Relaxed structures: P-3m1 MgI2(0001) on P63/mmc GaS(0001)

3 cells of MgI2(0001) on 4 of GaS(0001), with [01-10] along [11-20]; the film is strained by −0.6% and −0.6% in the plane and +0.5% along its normal. The learned potential PET-MAD placed the film on the substrate, for up to three pairs of terminations. DFT then relaxed up to 6 Å on each side of the interface, with the rest of the substrate held and the rest of the film rigid, and the same atoms of each slab alone.

The interface (24 Ga, 18 I, 9 Mg and 24 S atoms), relaxed in r2SCAN+rVV10:
75
Lattice="7.1568 0 0 -3.5784 6.198 0 0 0 53.76" pbc="T T F"
S 0 2.069 6.508
S 3.578 2.069 6.508
S -1.789 5.168 6.508
S 1.789 5.168 6.508
Ga 1.789 1.036 7.588
Ga 5.368 1.036 7.588
Ga 0 4.135 7.588
Ga 3.578 4.135 7.588
Ga 1.791 1.032 10.034
Ga 5.37 1.032 10.034
Ga 0.002 4.131 10.034
Ga 3.58 4.131 10.034
S 0 2.066 11.11
S 3.578 2.066 11.11
S -1.789 5.165 11.11
S 1.789 5.165 11.11
S 1.789 1.033 14.262
S 5.368 1.033 14.262
S 0 4.132 14.262
S 3.578 4.132 14.262
Ga 0 2.066 15.335
Ga 3.578 2.066 15.335
Ga -1.789 5.165 15.335
Ga 1.789 5.165 15.335
Ga 0 2.066 17.772
Ga 3.578 2.066 17.772
Ga -1.789 5.165 17.772
Ga 1.789 5.165 17.772
S 1.789 1.033 18.846
S 5.368 1.033 18.846
S 0 4.132 18.846
S 3.578 4.132 18.846
S 0 2.066 21.997
S 3.578 2.066 21.997
S -1.789 5.165 21.997
S 1.789 5.165 21.997
Ga 1.788 1.034 23.073
Ga 5.362 1.031 23.074
Ga 0 4.132 23.069
Ga 3.579 4.129 23.076
Ga 1.788 1.036 25.518
Ga 5.359 1.023 25.519
Ga 0 4.13 25.515
Ga 3.588 4.124 25.519
S -0.013 2.063 26.59
S 3.575 2.061 26.61
S -1.784 5.171 26.596
S 1.796 5.15 26.592
I 1.165 1.984 30.214
I 4.728 4.044 30.211
I 1.15 6.128 30.215
Mg 5.925 1.988 31.879
Mg 2.35 4.05 31.878
Mg -1.229 6.121 31.881
I -0.036 4.051 33.542
I 3.539 6.116 33.541
I 3.543 1.986 33.554
I 1.155 1.986 37.054
I 4.734 4.051 37.054
I 1.155 6.117 37.054
Mg 5.926 1.985 38.728
Mg 2.348 4.051 38.728
Mg -1.23 6.117 38.728
I 3.541 1.985 40.402
I -0.038 4.051 40.402
I 3.541 6.117 40.402
I 1.151 1.979 43.924
I 4.729 4.045 43.924
I 1.151 6.111 43.924
Mg 5.922 1.979 45.59
Mg 2.344 4.045 45.59
Mg -1.234 6.111 45.59
I 3.538 1.979 47.252
I -0.04 4.045 47.252
I 3.538 6.111 47.252

The strained slab of P-3m1 MgI2(0001) alone (18 I and 9 Mg atoms), relaxed in r2SCAN+rVV10:
27
Lattice="7.1568 0 0 -3.5784 6.198 0 0 0 30.24" pbc="T T F"
I 1.154 1.986 6.595
I 4.733 4.05 6.595
I 1.153 6.116 6.594
Mg 5.926 1.984 8.259
Mg 2.348 4.053 8.26
Mg -1.231 6.117 8.259
I 3.539 1.985 9.929
I -0.038 4.049 9.929
I 3.541 6.116 9.93
I 1.155 1.986 13.448
I 4.734 4.051 13.448
I 1.155 6.117 13.448
Mg 5.926 1.985 15.122
Mg 2.348 4.051 15.122
Mg -1.23 6.117 15.122
I 3.541 1.985 16.796
I -0.038 4.051 16.796
I 3.541 6.117 16.796
I 1.151 1.979 20.318
I 4.729 4.045 20.318
I 1.151 6.111 20.318
Mg 5.922 1.979 21.985
Mg 2.344 4.045 21.985
Mg -1.234 6.111 21.985
I 3.538 1.979 23.646
I -0.04 4.045 23.646
I 3.538 6.111 23.646
